Relaxed point defects in Rh3InTe2S3 (P212121)

Each is one defect in a periodic cell, named by the atoms that it adds and removes. Nearby atoms may have rearranged, and its site needn't be the most stable one. Unless it was free, the lattice is the bulk crystal's, which may come from another functional.

One Te vacancy (In8Rh24S24Te15), relaxed in r2SCAN+rVV10:
71
Lattice="6.0426 -6.0522 0 0 -12.1045 0 12.0852 -12.1045 -18.2775" pbc="T T T"
Rh 12.24 -18.111 -18.158
Rh 12.236 -24.159 -18.133
S 17.433 -21.919 -17.551
Te 15.889 -18.934 -17.578
S 17.449 -27.973 -17.524
Te 15.885 -24.96 -17.549
In 14.412 -22.012 -16.018
In 14.399 -15.964 -15.972
S 12.874 -19.016 -15.873
S 12.872 -12.964 -15.861
Rh 12.003 -21.177 -15.288
Rh 11.998 -15.119 -15.283
Rh 15.068 -24.445 -15.178
Rh 15.068 -18.399 -15.19
Te 11.362 -17.52 -14.513
Te 11.362 -11.469 -14.511
S 9.749 -20.584 -14.374
S 9.746 -14.534 -14.388
S 14.39 -23.605 -13.055
S 14.391 -17.546 -13.06
Te 12.776 -20.54 -12.919
Te 12.771 -14.486 -12.91
Rh 9.069 -15.356 -12.26
Rh 9.067 -9.296 -12.244
Rh 12.138 -24.192 -12.135
Rh 12.141 -18.14 -12.138
S 11.266 -22.03 -11.561
S 11.271 -15.981 -11.556
In 9.73 -12.92 -11.451
In 9.73 -18.966 -11.435
Te 8.254 -15.88 -9.897
S 6.704 -12.808 -9.883
Te 8.256 -9.795 -9.862
S 6.709 -6.762 -9.867
Rh 11.921 -21.107 -9.273
Rh 11.902 -15.033 -9.244
Rh 8.905 -18.207 -8.993
Rh 8.895 -12.151 -9.012
S 9.733 -20.442 -8.394
Te 11.291 -17.388 -8.385
S 9.672 -14.328 -8.438
Te 11.304 -11.345 -8.391
In 6.792 -14.328 -6.855
In 6.708 -8.272 -6.78
S 8.347 -17.264 -6.654
S 8.296 -11.277 -6.722
Rh 9.32 -15.074 -6.336
Rh 9.143 -21.22 -6.147
Rh 6.111 -17.898 -6.003
Rh 6.111 -11.914 -6.014
Te 3.747 -12.782 -5.34
Te 3.802 -6.712 -5.345
S 5.403 -15.69 -5.217
S 5.252 -9.73 -5.139
S 6.808 -18.641 -3.866
S 6.794 -12.784 -3.912
Te 8.341 -9.75 -3.786
Rh 5.914 -14.856 -3.087
Rh 6.009 -8.858 -3.096
Rh 2.945 -6.072 -3.001
Rh 2.962 -12.394 -2.931
S 3.736 -8.337 -2.504
In 5.332 -17.346 -2.265
S 3.897 -14.359 -2.341
In 5.336 -11.313 -2.32
S 2.334 -11.429 -0.788
S 2.349 -5.343 -0.769
Te 0.8 -8.353 -0.742
Te 0.778 -2.285 -0.733
Rh 3.183 -9.16 -0.178
Rh 3.176 -15.215 -0.132
